Relaxed surfaces of BeCa3Ag8V16O48 (P1)

Miller indices refer to the conventional cell with roughly a = 10.3 Å, b = 10.3 Å, c = 9.9 Å, alpha = 90.0°, beta = 90.0°, gamma = 90.0°. A slab's termination, or an adsorbate's site, needn't be the most stable one. Unless it was free, the lattice is the bulk crystal's, which may come from another functional.

A (101) slab (16 Ag, 2 Be, 6 Ca, 96 O and 32 V atoms), relaxed in r2SCAN with the first 94 atoms held:
152
Lattice="10.3664 0 0 0.0415 14.3017 0 0 0 31.9441" pbc="T T F"
O 9.106 1.08 11.918
O 3.144 1.739 11.901
O 6.564 8.073 11.876
O 1.939 8.843 11.936
O 9.682 12.582 11.876
O 5.83 5.372 12.02
V 10.393 14.077 12.088
V 5.214 6.901 12.179
Ca 5.123 3.083 12.407
Ca 10.39 10.334 12.365
V 5.163 13.647 12.528
V 10.342 6.539 12.59
O 6.359 12.33 12.699
O 5.864 0.805 12.785
O 3.196 4.538 12.786
O 9.12 5.29 12.807
O 9.617 7.99 12.843
O 1.968 11.644 12.813
O 0.801 14.249 13.502
O 4.512 7.162 13.651
O 7.152 3.518 13.817
O 1.257 6.3 13.779
O 8.415 10.672 13.76
O 3.937 13.413 13.807
Ag 7.809 1.272 14.116
V 2.304 4.862 14.142
Ag 2.599 8.492 14.139
V 7.452 11.995 14.094
Ag 2.522 1.248 14.186
V 8.028 4.872 14.19
Ag 7.734 8.465 14.161
V 2.885 11.993 14.156
O 8.296 13.353 14.385
O 1.23 3.485 14.471
O 7.112 6.21 14.529
O 3.975 10.585 14.466
O 4.461 2.588 14.719
O 0.656 9.823 14.685
O 9.565 1.824 15.524
O 3.219 5.187 15.481
O 6.411 11.625 15.53
O 2.028 12.23 15.527
O 9.113 4.547 15.563
O 5.912 8.868 15.554
V 10.345 3.233 15.758
V 5.18 10.344 15.758
Ca 5.17 6.585 15.959
V 5.206 2.77 16.185
V 10.344 10.085 16.153
O 2.052 0.891 16.412
O 6.47 1.476 16.374
O 5.915 4.254 16.389
O 3.205 8.034 16.353
O 9.085 8.858 16.362
O 9.65 11.639 16.439
Be 9.828 13.056 17.053
O 4.479 10.538 17.25
O 0.683 3.372 17.259
O 7.176 6.967 17.34
O 8.546 13.934 17.281
O 1.199 9.749 17.375
O 4.004 2.544 17.484
V 7.575 1.036 17.677
Ag 2.556 4.705 17.745
V 2.278 8.32 17.698
V 8.031 8.325 17.738
Ag 7.509 11.794 17.71
Ag 2.628 11.938 17.715
V 2.883 1.156 17.779
Ag 7.774 4.7 17.753
O 1.203 6.929 17.947
O 8.408 2.375 18.102
O 3.991 14.024 18.094
O 4.417 6.078 18.206
O 7.069 9.599 18.18
O 0.559 13.192 18.161
O 6.528 0.638 19.051
O 1.903 1.408 19.111
O 9.646 5.148 19.052
O 9.111 7.947 19.093
O 3.149 8.606 19.076
O 5.836 12.239 19.195
V 10.357 6.642 19.263
V 5.219 13.768 19.354
Ca 10.354 2.9 19.54
Ca 5.128 9.95 19.582
V 5.126 6.213 19.703
V 10.348 13.406 19.765
O 6.323 4.895 19.875
O 9.581 0.555 20.018
O 1.931 4.209 19.988
O 5.869 7.672 19.96
O 3.201 11.405 19.961
O 9.126 12.157 19.982
O 4.89 10.253 7.429
O 0.624 3.083 7.469
V 0.021 3.268 8.911
V 5.357 10.147 8.938
O 9.742 4.88 9.107
O 9.119 2.063 9.204
O 6.579 8.769 9.177
O 3.23 1.239 9.269
O 1.876 8.079 9.34
O 6.127 11.523 9.393
Be 9.812 6.178 9.868
O 7.318 0.139 10.091
O 8.501 6.971 10.082
O 3.921 9.806 10.099
O 1.303 3.023 10.151
V 2.26 1.468 10.498
V 8.045 1.511 10.519
Ag 7.572 4.821 10.476
V 7.634 8.423 10.473
V 2.845 8.455 10.55
Ag 7.854 12.194 10.529
Ag 2.459 4.976 10.604
O 1.154 0.056 10.775
O 8.601 9.719 10.78
Ag 3.195 11.807 10.777
O 6.927 2.749 10.887
O 3.923 7.018 10.946
O 0.532 6.313 10.995
O 4.431 13.556 11.077
O 0.755 6.77 20.687
O 4.515 14.102 20.83
Ag 3.139 1.64 20.881
O 1.273 13.155 20.948
O 8.475 3.245 20.968
O 3.853 6.103 20.954
O 7.053 10.446 21.128
Ag 2.171 8.347 21.189
Ag 7.631 1.15 21.348
V 7.46 4.565 21.274
Ag 7.803 8.154 21.298
V 2.784 4.695 21.373
V 2.392 11.801 21.364
V 8.042 11.757 21.399
O 8.274 5.938 21.53
O 7.159 13.127 21.837
O 3.933 3.365 21.918
O 1.436 10.403 21.86
O 9.568 8.695 22.544
O 1.81 4.991 22.585
O 3.452 12.204 22.574
O 6.516 4.21 22.737
O 9.11 11.432 22.709
O 5.831 1.416 22.885
Ca 5.235 13.585 22.877
V 10.326 10.076 22.99
V 5.25 3.017 23.117
O 0.397 10.003 24.516
O 4.724 3.184 24.601

A (101) slab (16 Ag, 2 Be, 6 Ca, 96 O and 32 V atoms), relaxed in r2SCAN with the first 95 atoms held:
152
Lattice="10.3664 0 0 0.0415 14.3017 0 0 0 32.4006" pbc="T T F"
O 9.106 1.08 11.918
O 3.144 1.739 11.901
O 6.564 8.073 11.876
O 1.939 8.843 11.936
O 9.682 12.582 11.876
O 5.83 5.372 12.02
V 10.393 14.077 12.088
V 5.214 6.901 12.179
Ca 5.123 3.083 12.407
Ca 10.39 10.334 12.365
V 5.163 13.647 12.528
V 10.342 6.539 12.59
O 6.359 12.33 12.699
O 5.864 0.805 12.785
O 3.196 4.538 12.786
O 9.12 5.29 12.807
O 9.617 7.99 12.843
O 1.968 11.644 12.813
O 0.801 14.249 13.502
O 4.512 7.162 13.651
O 7.152 3.518 13.817
O 1.257 6.3 13.779
O 8.415 10.672 13.76
O 3.937 13.413 13.807
Ag 7.809 1.272 14.116
V 2.304 4.862 14.142
Ag 2.599 8.492 14.139
V 7.452 11.995 14.094
Ag 2.522 1.248 14.186
V 8.028 4.872 14.19
Ag 7.734 8.465 14.161
V 2.885 11.993 14.156
O 8.296 13.353 14.385
O 1.23 3.485 14.471
O 7.112 6.21 14.529
O 3.975 10.585 14.466
O 4.461 2.588 14.719
O 0.656 9.823 14.685
O 9.565 1.824 15.524
O 3.219 5.187 15.481
O 6.411 11.625 15.53
O 2.028 12.23 15.527
O 9.113 4.547 15.563
O 5.912 8.868 15.554
V 10.345 3.233 15.758
V 5.18 10.344 15.758
Ca 5.17 6.585 15.959
V 5.206 2.77 16.185
V 10.344 10.085 16.153
O 2.052 0.891 16.412
O 6.47 1.476 16.374
O 5.915 4.254 16.389
O 3.205 8.034 16.353
O 9.085 8.858 16.362
O 9.65 11.639 16.439
Be 9.828 13.056 17.053
O 4.479 10.538 17.25
O 0.683 3.372 17.259
O 7.176 6.967 17.34
O 8.546 13.934 17.281
O 1.199 9.749 17.375
O 4.004 2.544 17.484
V 7.575 1.036 17.677
Ag 2.556 4.705 17.745
V 2.278 8.32 17.698
V 8.031 8.325 17.738
Ag 7.509 11.794 17.71
Ag 2.628 11.938 17.715
V 2.883 1.156 17.779
Ag 7.774 4.7 17.753
O 1.203 6.929 17.947
O 8.408 2.375 18.102
O 3.991 14.024 18.094
O 4.417 6.078 18.206
O 7.069 9.599 18.18
O 0.559 13.192 18.161
O 6.528 0.638 19.051
O 1.903 1.408 19.111
O 9.646 5.148 19.052
O 9.111 7.947 19.093
O 3.149 8.606 19.076
O 5.836 12.239 19.195
V 10.357 6.642 19.263
V 5.219 13.768 19.354
Ca 10.354 2.9 19.54
Ca 5.128 9.95 19.582
V 5.126 6.213 19.703
V 10.348 13.406 19.765
O 6.323 4.895 19.875
O 9.581 0.555 20.018
O 1.931 4.209 19.988
O 5.869 7.672 19.96
O 3.201 11.405 19.961
O 9.126 12.157 19.982
O 0.765 6.814 20.678
O 4.728 10.384 7.549
O 0.509 3.2 7.624
V 5.285 10.32 9.028
V 10.218 3.232 9.052
O 8.972 1.948 9.171
O 6.467 8.91 9.24
O 3.131 1.303 9.254
O 1.989 8.308 9.316
O 6.187 11.682 9.318
O 9.458 4.805 9.357
Be 9.705 6.195 9.916
O 8.498 7.177 9.992
O 3.892 10.111 10.239
O 7.335 14.27 10.2
O 1.04 2.821 10.285
V 7.986 1.409 10.532
V 2.208 1.459 10.529
Ag 7.489 4.801 10.55
V 7.583 8.536 10.478
Ag 7.869 12.132 10.547
V 2.915 8.618 10.567
Ag 2.788 12.151 10.578
O 8.51 9.888 10.824
O 1.249 14.23 10.8
O 6.873 2.632 10.889
O 4.056 7.239 10.921
O 0.45 6.376 10.995
O 4.445 13.54 11.081
O 4.52 14.113 20.846
Ag 3.019 1.507 20.957
O 8.454 3.236 21.014
O 3.868 6.02 20.982
Ag 1.899 8.618 20.977
O 1.302 13.202 20.953
O 7.027 10.499 21.147
Ag 7.625 1.15 21.305
V 7.428 4.556 21.282
Ag 7.81 8.177 21.255
V 2.758 4.688 21.356
V 8.031 11.803 21.389
V 2.41 11.856 21.366
O 8.23 5.922 21.595
O 7.174 13.209 21.805
O 3.854 3.316 21.91
O 1.36 10.533 21.914
O 9.522 8.759 22.549
O 3.466 12.224 22.599
O 6.397 4.19 22.715
O 1.783 4.977 22.661
O 9.067 11.497 22.742
Ca 5.246 13.563 22.847
O 5.724 1.451 23.037
V 10.268 10.143 23.024
V 5.149 3.035 23.146
Ag 2.913 4.791 24.475
O 4.518 3.361 24.643
O 0.326 10.051 24.559

A (011) slab (16 Ag, 2 Be, 6 Ca, 96 O and 32 V atoms), relaxed in r2SCAN with the first 94 atoms held:
152
Lattice="10.3325 0 0 -0.0779 14.3521 0 0 0 31.9492" pbc="T T F"
O 0.704 1.755 11.98
O 8.377 5.442 11.979
O 3.852 6.171 12.025
O 4.424 8.913 11.97
O 7.1 12.64 11.95
O 1.177 13.322 11.992
V 10.319 0.256 12.148
V 5.135 7.44 12.221
Ca 5.201 11.194 12.378
Ca 10.304 4.036 12.451
V 5.157 0.636 12.614
V -0.007 7.841 12.665
O 8.35 2.683 12.829
O 0.74 6.351 12.807
O 4.472 13.46 12.816
O 3.814 1.823 12.893
O 1.24 9.146 12.851
O 7.164 9.807 12.878
O 9.542 0.066 13.562
O 5.828 7.279 13.714
O 1.948 3.588 13.842
O 3.282 10.792 13.81
O 6.366 0.927 13.879
O 9.118 8.127 13.981
Ag 2.565 12.952 13.972
V 7.419 2.37 14.178
Ag 2.52 5.903 14.237
Ag 7.749 5.91 14.195
V 2.295 9.531 14.229
V 8.049 9.53 14.249
Ag 7.681 13.159 14.224
V 2.781 2.244 14.268
O 6.294 3.76 14.474
O 3.131 8.168 14.642
O 9.107 10.973 14.575
O 1.865 0.851 14.713
O 9.666 4.585 14.683
O 5.86 11.75 14.735
O 8.274 2.144 15.537
O 0.724 12.881 15.535
O 3.868 2.681 15.583
O 4.385 5.464 15.581
O 7.12 9.225 15.587
O 1.236 10.091 15.592
V 5.116 3.989 15.784
V -0.007 11.337 15.799
Be 1.193 14.343 15.865
Ca 5.147 7.776 16.012
V 0.011 4.413 16.193
V 5.142 11.544 16.212
O 0.796 3 16.433
O 1.237 5.725 16.405
O 7.075 6.362 16.408
O 4.417 10.069 16.423
O 8.255 13.462 16.448
O 3.876 12.816 16.456
O 5.864 3.796 17.247
O 1.938 0.168 17.269
O 9.654 11.081 17.266
O 9.076 4.66 17.449
O 3.221 7.412 17.455
O 6.325 11.802 17.515
V 8.015 6.067 17.747
Ag 2.524 2.487 17.842
Ag 7.807 2.45 17.762
V 2.303 6.069 17.792
Ag 2.537 9.612 17.788
Ag 7.74 9.676 17.807
V 2.822 13.204 17.812
V 7.401 13.229 17.814
O 9.078 7.481 18.006
O 6.399 0.297 18.135
O 3.202 4.731 18.181
O 1.957 11.855 18.167
O 5.824 8.355 18.311
O 9.611 1.178 18.419
O 4.465 2.045 19.143
O 7.141 5.772 19.124
O 1.218 6.454 19.165
O 0.668 9.239 19.153
O 8.341 12.925 19.153
O 3.816 13.655 19.199
V 10.283 7.739 19.322
V 5.177 0.572 19.394
Ca 5.242 4.325 19.552
Ca 10.267 11.52 19.624
V 0.034 0.973 19.838
V 5.121 8.12 19.788
O 1.281 2.277 20.025
O 4.514 6.592 19.989
O 8.313 10.166 20.003
O 0.704 13.835 19.981
O 7.206 2.939 20.051
O 3.777 9.306 20.066
O 5.598 4.283 7.413
O 9.917 11.238 7.377
V 5.042 4.18 8.893
V -0.025 11.289 8.917
Ca 5.086 0.457 9.086
O 4.443 2.593 9.17
O 3.78 5.39 9.201
O 1.197 12.626 9.245
O 6.783 13.423 9.331
O 8.46 6.187 9.375
O 0.713 9.897 9.367
O 8.797 11.592 10.004
O 6.354 4.557 10.101
O 3.124 14.329 10.165
O 1.964 7.149 10.276
V 7.877 13.02 10.514
Ag 2.584 2.318 10.617
V 2.765 5.783 10.612
V 7.5 5.899 10.6
Ag 2.49 9.352 10.596
V 2.242 12.95 10.575
Ag 8.108 9.548 10.71
O 9.021 14.343 10.842
O 1.763 4.454 10.921
O 3.245 11.646 10.868
Ag 7.189 2.753 10.978
O 6.422 7.313 10.991
O 5.868 0.935 11.139
O 9.549 8.009 11.255
O 5.881 0.437 20.853
O 9.696 7.501 20.891
O 6.419 8.268 21.015
O 3.442 3.947 21.088
O 1.751 10.988 21.141
Ag 7.066 13.041 21.138
O 9.194 1.232 21.152
Ag 7.811 6.129 21.323
V 8.082 2.638 21.449
V 2.32 2.716 21.44
Ag 2.716 6.027 21.431
V 2.681 9.662 21.45
V 7.47 9.719 21.41
Ag 2.463 13.454 21.437
O 9.003 4.212 21.818
O 1.761 8.238 21.811
O 3.036 1.342 21.885
O 6.39 11.046 21.918
Be 0.473 7.418 22.03
O 8.504 9.347 22.569
O 4.163 12.742 22.587
O 7.109 2.371 22.668
O 1.231 3.287 22.741
O 0.588 6.112 22.771
O 3.717 9.981 22.767
V 10.299 4.493 23.028
V 4.928 11.363 23.048
O 9.721 4.343 24.485
O 5.352 11.453 24.57

A (001) slab (16 Ag, 2 Be, 6 Ca, 96 O and 32 V atoms), relaxed in r2SCAN with the first 82 atoms held:
152
Lattice="10.3325 0 0 -0.0363 10.3663 0 0 0 34.9182" pbc="T T F"
Ag 2.643 7.513 12.407
Ag 7.759 7.837 12.446
Ag 7.844 2.549 12.479
Ag 2.56 2.631 12.511
Ca 5.279 5.141 12.474
Be 1.271 9.827 12.811
O 0.802 8.544 13.585
O 1.975 0.56 13.703
O 9.647 2.086 13.834
O 4.502 3.212 13.757
O 7.242 4.486 13.794
O 3.36 5.842 13.785
O 5.938 7.173 13.79
O 8.333 9.595 13.843
O 6.436 1.253 14.238
O 1.317 3.99 14.232
O 9.184 6.502 14.212
O 3.954 9.134 14.295
V 0.07 7.612 14.844
V 7.515 0.005 14.989
V 5.213 2.322 14.957
V 0.071 2.919 15.001
V 2.372 5.222 14.961
V 8.127 5.234 14.975
V 5.219 8.047 14.999
V 2.9 10.353 15.006
O 1.314 6.569 15.557
O 3.93 1.271 15.695
O 9.196 4.037 15.753
O 6.403 9.135 15.761
O 0.818 1.942 16.135
O 5.906 3.239 16.147
O 9.731 8.442 16.08
O 8.455 0.713 16.166
O 3.209 4.523 16.202
O 7.198 5.94 16.152
O 4.494 7.128 16.172
O 2.035 9.625 16.195
Ag 7.827 2.584 17.442
Ag 7.818 7.802 17.443
Ca 0.049 0.024 17.479
Ag 2.598 2.608 17.477
Ca 5.225 5.188 17.462
Ag 2.615 7.743 17.473
O 9.744 1.966 18.711
O 7.152 4.442 18.726
O 5.902 7.197 18.721
O 0.746 8.418 18.718
O 8.391 9.675 18.689
O 2.026 0.663 18.794
O 4.463 3.221 18.751
O 3.299 5.924 18.755
O 6.372 1.225 19.13
O 9.156 6.355 19.105
O 1.315 3.98 19.165
O 3.855 9.098 19.33
V 7.497 0.017 19.879
V 5.194 2.296 19.918
V 0.089 2.886 19.92
V 2.381 5.188 19.928
V 8.093 5.155 19.897
V 0.029 7.452 19.876
V 5.199 8.049 19.95
V 2.823 10.354 20.032
O 3.946 1.213 20.678
O 9.154 3.933 20.655
O 1.296 6.416 20.653
O 6.408 9.134 20.662
O 8.352 0.794 21.016
O 9.584 8.294 21.029
O 0.874 2.031 21.071
O 5.942 3.17 21.108
O 3.28 4.491 21.135
O 7.219 5.895 21.095
O 4.591 7.085 21.153
O 1.906 9.657 21.316
Ag 2.685 7.518 22.339
Ag 2.602 2.637 22.443
Ag 7.885 2.555 22.411
Ca 5.32 5.147 22.405
Ag 7.8 7.842 22.378
Be 1.312 9.833 22.743
Ag 7.737 2.473 7.883
Ag 7.855 7.896 7.963
O 7.955 10.018 8.525
O 9.763 2.165 8.714
O 0.423 8.424 8.729
O 1.828 0.594 8.897
O 7.035 4.321 8.926
O 6.002 7.119 8.876
O 5.899 1.49 8.987
O 9.074 6.262 9.083
O 3.952 3.647 9.188
O 1.324 4.22 9.16
O 3.499 6.41 9.154
O 3.61 9.084 9.36
V 6.935 0.186 9.736
Ca 10.003 0.057 9.811
V 4.823 7.757 9.821
V 0.138 3.126 9.88
V 2.562 5.268 9.95
V 10.275 7.366 9.872
V 4.845 2.539 9.999
V 7.986 5.139 9.982
V 2.707 10.362 10.071
O 5.976 9.269 10.358
O 1.277 6.448 10.618
O 9.152 3.994 10.719
O 3.762 1.284 10.752
O 7.956 0.813 10.899
O 0.769 2.109 11.015
O 9.437 8.309 10.966
O 5.732 3.192 11.236
O 7.192 5.863 11.246
O 1.59 9.761 11.312
O 3.146 4.722 11.39
O 4.696 7.153 11.361
O 1.894 0.65 23.638
O 1 8.566 23.554
O 3.373 5.734 23.79
O 4.597 3.322 23.877
O 5.891 7.108 23.852
O 7.065 4.54 23.971
O 3.976 9.197 24.016
O 1.273 3.619 24.146
O 9.295 1.651 24.21
O 8.893 6.649 24.189
O 8.903 9.326 24.182
O 6.731 1.484 24.349
V 10.067 7.976 24.634
V 2.115 5.129 24.737
V 2.976 0.008 24.833
V 5.323 8.328 24.843
O 0.964 6.312 24.868
V 8.025 0.26 24.98
V 5.346 2.336 24.997
V 8.136 5.278 25.03
V 10.306 2.751 25.06
O 6.531 9.463 25.26
O 4.046 1.214 25.554
O 9.305 4.07 25.643
Ca 5.086 5.371 25.689
O 2.235 9.703 26.115
O 4.619 7.582 26.171
O 10.299 8.214 26.197
O 0.703 2.075 26.341
O 5.641 3.241 26.339
O 2.838 4.888 26.274
O 7.252 5.834 26.279
O 8.464 0.463 26.469
Ag 2.308 7.521 26.615
Ag 2.785 2.702 26.918

A (100) slab (8 Ag, 1 Be, 3 Ca, 48 O and 16 V atoms), relaxed in r2SCAN with the first 33 atoms held:
76
Lattice="9.9317 0 0 -0.0055 10.3664 0 0 0 26.6527" pbc="T T F"
O 6.285 1.996 11.45
O 1.152 1.868 11.528
O 8.635 8.384 11.546
O 3.699 8.471 11.51
Be 0.382 0.585 12.004
O 3.126 3.845 12.025
O 8.222 4.001 11.985
O 1.799 6.423 12.025
O 6.732 6.437 12.001
O 8.889 0.763 12.604
O 6.362 9.755 12.703
O 1.271 9.855 12.672
O 3.768 0.792 12.754
V 2.533 5.196 13.081
V 7.5 5.232 13.068
Ag 5.048 2.677 13.321
Ag 0.083 7.786 13.27
Ag 5.048 7.811 13.286
Ag 9.914 2.904 13.37
V 7.609 0.068 13.528
V 2.583 0.067 13.627
O 3.777 5.898 13.91
O 6.332 4.499 13.994
O 8.711 5.933 13.96
O 1.362 4.578 14.075
O 6.91 1.327 14.559
O 3.271 9.152 14.622
O 8.255 9.213 14.617
O 1.876 1.289 14.679
O 6.331 7.206 15.149
O 3.755 3.298 15.205
O 1.337 7.212 15.208
O 8.735 3.343 15.281
O 6.739 6.032 7.299
O 2.068 5.803 7.378
O 9.015 4.675 7.648
O 4.167 4.259 7.842
Ag 0.358 6.756 8.346
V 7.701 5.24 8.382
V 2.917 4.976 8.514
Ag 5.246 6.991 8.511
O 6.847 4.042 9.443
O 1.893 3.797 9.526
O 8.299 6.557 9.562
O 3.528 6.254 9.744
O 1.539 8.178 9.823
O 8.57 1.978 10.027
O 6.306 8.538 10.049
O 3.553 1.722 10.16
V 7.475 2.934 10.674
V 2.635 7.414 10.747
V 2.44 2.737 10.765
V 7.477 7.55 10.756
Ca 5.074 0.058 10.888
Ca 5.064 5.262 15.722
Ca 0.067 5.321 15.793
V 2.566 2.398 15.929
V 7.529 2.385 15.89
V 2.593 8.045 15.921
V 7.547 8.08 15.885
O 3.677 6.976 16.535
O 8.624 7.045 16.56
O 1.407 3.33 16.692
O 6.342 3.277 16.659
O 8.331 1.32 17.042
O 3.383 1.356 17.094
O 6.882 9.14 17.118
O 1.994 9.121 17.171
Ag 0.311 1.726 18.175
Ag 5.304 1.721 18.233
V 7.769 10.318 18.193
V 2.81 10.351 18.241
O 9.063 9.672 18.869
O 4.095 9.758 18.984
O 1.836 0.74 19.332
O 6.862 0.722 19.334
